Relaxed structures: Rb2MgMnF6

In Rb2MgMnF6, one Mg atom in 4 was replaced by Ca, Zn or Ag. All runs used one cell of 40 atoms, in which the atoms and the lattice relaxed.

Rb2MgMnF6 (P4/mmm), spin-polarized, not the ground state, relaxed in r2SCAN+rVV10:
{"group": "P4/mmm", "cell": {"a": 5.828, "c": 4.131}, "sites": [["F", "1b", 0, 0, 0.5], ["F", "1d", 0.5, 0.5, 0.5], ["F", "4j", 0.2418, 0.2418, 0], ["Mg", "1a", 0, 0, 0], ["Mn", "1c", 0.5, 0.5, 0], ["Rb", "2e", 0, 0.5, 0.5]]}

Ca substituting for Mg in Rb2MgMnF6 (P4/mmm), 1 in 4, spin-polarized, not the ground state, relaxed in r2SCAN:
{"group": "I4/mmm", "cell": {"a": 11.857, "c": 8.391}, "sites": [["Ca", "2a", 0, 0, 0], ["F", "4d", 0, 0.5, 0.25], ["F", "4e", 0, 0, 0.2655], ["F", "8f", 0.25, 0.25, 0.25], ["F", "8h", 0.1205, 0.1205, 0.5], ["F", "8h", 0.1313, 0.1313, 0], ["F", "16l", 0.1189, 0.3791, 0.5], ["Mg", "2b", 0, 0, 0.5], ["Mg", "4c", 0, 0.5, 0], ["Mn", "8h", 0.2454, 0.2454, 0.5], ["Rb", "16n", 0, 0.2536, 0.2501]]}

Ca substituting for Mg in Rb2MgMnF6 (P4/mmm), 1 in 4, spin-polarized, not the ground state, relaxed in PBEsol:
{"group": "I4/mmm", "cell": {"a": 11.839, "c": 8.377}, "sites": [["Ca", "2a", 0, 0, 0], ["F", "4d", 0, 0.5, 0.25], ["F", "4e", 0, 0, 0.2646], ["F", "8f", 0.25, 0.25, 0.25], ["F", "8h", 0.1211, 0.1211, 0.5], ["F", "8h", 0.1312, 0.1312, 0], ["F", "16l", 0.1193, 0.3787, 0.5], ["Mg", "2b", 0, 0, 0.5], ["Mg", "4c", 0, 0.5, 0], ["Mn", "8h", 0.2457, 0.2457, 0.5], ["Rb", "16n", 0, 0.2538, 0.2505]]}

Ca substituting for Mg in Rb2MgMnF6 (P4/mmm), 1 in 4, spin-polarized, not the ground state, relaxed in r2SCAN+rVV10:
{"group": "I4/mmm", "cell": {"a": 11.795, "c": 8.347}, "sites": [["Ca", "2a", 0, 0, 0], ["F", "4d", 0, 0.5, 0.25], ["F", "4e", 0, 0, 0.2653], ["F", "8f", 0.25, 0.25, 0.25], ["F", "8h", 0.1203, 0.1203, 0.5], ["F", "8h", 0.1313, 0.1313, 0], ["F", "16l", 0.1189, 0.379, 0.5], ["Mg", "2b", 0, 0, 0.5], ["Mg", "4c", 0, 0.5, 0], ["Mn", "8h", 0.2452, 0.2452, 0.5], ["Rb", "16n", 0, 0.2533, 0.2499]]}

Zn substituting for Mg in Rb2MgMnF6 (P4/mmm), 1 in 4, spin-polarized, not the ground state, relaxed in r2SCAN:
{"group": "I4/mmm", "cell": {"a": 11.73, "c": 8.319}, "sites": [["F", "4d", 0, 0.5, 0.25], ["F", "4e", 0, 0, 0.2536], ["F", "8f", 0.25, 0.25, 0.25], ["F", "8h", 0.1208, 0.1208, 0.5], ["F", "8h", 0.1226, 0.1226, 0], ["F", "16l", 0.1207, 0.3789, 0.5], ["Mg", "2b", 0, 0, 0.5], ["Mg", "4c", 0, 0.5, 0], ["Mn", "8h", 0.2488, 0.2488, 0.5], ["Rb", "16n", 0, 0.2498, 0.249], ["Zn", "2a", 0, 0, 0]]}

Zn substituting for Mg in Rb2MgMnF6 (P4/mmm), 1 in 4, spin-polarized, not the ground state, relaxed in PBEsol:
{"group": "I4/mmm", "cell": {"a": 11.717, "c": 8.303}, "sites": [["F", "4d", 0, 0.5, 0.25], ["F", "4e", 0, 0, 0.2534], ["F", "8f", 0.25, 0.25, 0.25], ["F", "8h", 0.1212, 0.1212, 0.5], ["F", "8h", 0.123, 0.123, 0], ["F", "16l", 0.1212, 0.3784, 0.5], ["Mg", "2b", 0, 0, 0.5], ["Mg", "4c", 0, 0.5, 0], ["Mn", "8h", 0.2488, 0.2488, 0.5], ["Rb", "16n", 0, 0.2498, 0.2489], ["Zn", "2a", 0, 0, 0]]}

Zn substituting for Mg in Rb2MgMnF6 (P4/mmm), 1 in 4, spin-polarized, not the ground state, relaxed in r2SCAN+rVV10:
{"group": "I4/mmm", "cell": {"a": 11.671, "c": 8.275}, "sites": [["F", "4d", 0, 0.5, 0.25], ["F", "4e", 0, 0, 0.2536], ["F", "8f", 0.25, 0.25, 0.25], ["F", "8h", 0.1207, 0.1207, 0.5], ["F", "8h", 0.1226, 0.1226, 0], ["F", "16l", 0.1207, 0.3789, 0.5], ["Mg", "2b", 0, 0, 0.5], ["Mg", "4c", 0, 0.5, 0], ["Mn", "8h", 0.2488, 0.2488, 0.5], ["Rb", "16n", 0, 0.2498, 0.249], ["Zn", "2a", 0, 0, 0]]}

Ag substituting for Mg in Rb2MgMnF6 (P4/mmm), 1 in 4, spin-polarized, not the ground state, relaxed in r2SCAN:
{"group": "I4/mmm", "cell": {"a": 11.845, "c": 8.344}, "sites": [["Ag", "2a", 0, 0, 0], ["F", "4d", 0, 0.5, 0.25], ["F", "4e", 0, 0, 0.274], ["F", "8f", 0.25, 0.25, 0.25], ["F", "8h", 0.1231, 0.1231, 0.5], ["F", "8h", 0.1397, 0.1397, 0], ["F", "16l", 0.1183, 0.3771, 0.5], ["Mg", "2b", 0, 0, 0.5], ["Mg", "4c", 0, 0.5, 0], ["Mn", "8h", 0.2438, 0.2438, 0.5], ["Rb", "16n", 0, 0.2493, 0.243]]}

Ag substituting for Mg in Rb2MgMnF6 (P4/mmm), 1 in 4, spin-polarized, not the ground state, relaxed in PBEsol:
{"group": "I4/mmm", "cell": {"a": 11.836, "c": 8.322}, "sites": [["Ag", "2a", 0, 0, 0], ["F", "4d", 0, 0.5, 0.25], ["F", "4e", 0, 0, 0.273], ["F", "8f", 0.25, 0.25, 0.25], ["F", "8h", 0.1238, 0.1238, 0.5], ["F", "8h", 0.1404, 0.1404, 0], ["F", "16l", 0.1186, 0.3768, 0.5], ["Mg", "2b", 0, 0, 0.5], ["Mg", "4c", 0, 0.5, 0], ["Mn", "8h", 0.2439, 0.2439, 0.5], ["Rb", "16n", 0, 0.2495, 0.2426]]}

Ag substituting for Mg in Rb2MgMnF6 (P4/mmm), 1 in 4, spin-polarized, not the ground state, relaxed in r2SCAN+rVV10:
{"group": "I4/mmm", "cell": {"a": 11.776, "c": 8.304}, "sites": [["Ag", "2a", 0, 0, 0], ["F", "4d", 0, 0.5, 0.25], ["F", "4e", 0, 0, 0.2734], ["F", "8f", 0.25, 0.25, 0.25], ["F", "8h", 0.1227, 0.1227, 0.5], ["F", "8h", 0.1393, 0.1393, 0], ["F", "16l", 0.1183, 0.377, 0.5], ["Mg", "2b", 0, 0, 0.5], ["Mg", "4c", 0, 0.5, 0], ["Mn", "8h", 0.2437, 0.2437, 0.5], ["Rb", "16n", 0, 0.249, 0.243]]}
